Relaxed structures: KTaO3/PbHf0.75Ge0.25O3 on PbHf0.75Ge0.25O3(001)

Each layer is strained to the substrate's lattice, and an alloy is one ordered cell. In a superlattice, the layers' middles were held while the interfaces relaxed.

Bulk KTaO3, strained in its (001) plane, started from a⁻a⁻c⁻ tilts (KTaO3), relaxed in r2SCAN:
{"group": "P4/mmm", "cell": {"a": 4.043, "c": 3.972}, "sites": [["K", "1d", 0.5, 0.5, 0.5], ["O", "1b", 0, 0, 0.5], ["O", "2f", 0, 0.5, 0], ["Ta", "1a", 0, 0, 0]]}

A superlattice of the two layers (3 Ge, 10 Hf, 11 K, 72 O, 13 Pb and 11 Ta atoms), relaxed in r2SCAN:
120
Lattice="5.718 0 0 0 5.718 0 0.0033 -0.1363 48.2738" pbc="T T T"
Ta 5.701 0.027 0.024
O 0.014 0.009 1.977
K 2.857 0.046 1.982
O 2.853 2.836 2.014
K 5.714 2.901 1.985
Ta 0.001 0.11 3.993
O 1.417 1.413 3.982
O 4.305 1.412 3.978
Ta 2.858 2.973 3.956
O 1.436 4.28 3.975
O 4.284 4.281 3.967
K 2.86 0.03 5.966
O 5.718 -0.011 5.96
O 2.861 2.85 5.965
K 0 2.89 5.966
Ta 0 0 7.943
O 1.429 1.429 7.943
O 4.288 1.43 7.944
Ta 2.859 2.859 7.943
O 1.43 4.288 7.943
O 4.289 4.289 7.944
O 0 0 9.929
K 2.859 0 9.929
O 2.859 2.859 9.929
K 5.718 2.859 9.929
Ta 5.718 0 11.915
O 1.429 1.429 11.915
O 4.288 1.43 11.915
Ta 2.859 2.859 11.915
O 1.43 4.288 11.915
O 4.289 4.289 11.915
K 2.859 0 13.901
O 5.718 0 13.901
O 2.859 2.859 13.901
K 5.718 2.859 13.901
Ta 0.1 -0.004 15.873
O 1.405 1.416 15.879
O 4.266 1.437 15.883
Ta 2.959 2.855 15.886
O 1.405 4.297 15.879
O 4.266 4.277 15.884
K 2.91 -0.002 17.849
O 5.689 -0.006 17.858
K 0.048 2.854 17.852
O 2.817 2.852 17.859
Ta 0.107 -0.003 19.825
O 4.26 1.427 19.821
O 4.253 4.278 19.824
O 1.411 1.403 19.855
Ta 2.959 2.862 19.857
O 1.402 4.285 19.851
O 5.578 -0.013 21.781
O 2.874 2.821 21.812
K 0.041 2.868 21.845
Pb 3.008 0.044 21.963
O 1.709 4.548 23.837
Hf 0.052 -0.02 23.87
O 3.999 1.134 23.853
O 1.17 1.685 23.945
Hf 2.879 2.856 23.956
O 4.508 4.068 24.026
O 5.634 0.133 25.929
Pb 3.067 -0.021 26.017
Pb 0.161 2.71 25.981
O 2.743 2.778 26.055
O 4.206 1.473 27.95
O 4.178 4.252 27.86
Hf 0.052 -0.077 27.954
Ge 2.893 2.829 27.971
O 1.47 4.188 27.975
O 1.453 1.486 28.067
Pb 0.077 2.738 29.882
O 2.929 2.928 29.891
Pb 2.962 5.618 29.915
O 5.522 -0.06 29.968
O 1.137 1.677 31.834
Hf 5.719 -0.052 32.01
O 3.979 1.073 32.041
Hf 2.86 2.807 32.01
O 1.741 4.54 31.978
O 4.583 3.936 32.185
Pb 2.837 0.01 34.097
O 0.178 0.075 34.052
O 2.702 2.651 34.14
Pb 0.027 2.779 34.135
O 4.207 4.175 35.897
O 4.259 1.45 36.047
Hf 5.72 -0.073 36.076
Ge 2.861 2.786 36.076
O 1.463 4.121 36.105
O 1.515 1.396 36.254
Pb 5.694 2.793 38.017
O 3.019 2.92 38.011
O 5.543 5.496 38.1
Pb 2.884 5.561 38.054
O 1.161 1.61 40.004
Hf 5.715 -0.085 40.139
Hf 2.853 2.769 40.132
O 1.747 4.495 40.084
O 3.991 1.034 40.171
O 4.602 3.874 40.279
Pb 2.769 0.001 42.239
O 0.176 5.577 42.19
O 2.828 2.645 42.271
Pb 5.607 2.858 42.262
O 4.287 4.057 44.131
Hf 5.699 -0.087 44.218
O 4.261 1.353 44.167
Ge 2.837 2.755 44.195
O 1.506 4.075 44.235
O 1.561 1.3 44.289
O 3.001 2.685 46.097
Pb 2.717 0.058 46.167
Pb 5.543 2.886 46.17
O 0.031 5.497 46.255
O 1.444 1.23 48.113
O 4.344 1.263 48.179
Hf 2.839 2.767 48.229
O 1.415 4.192 48.192
O 4.372 4.155 48.187
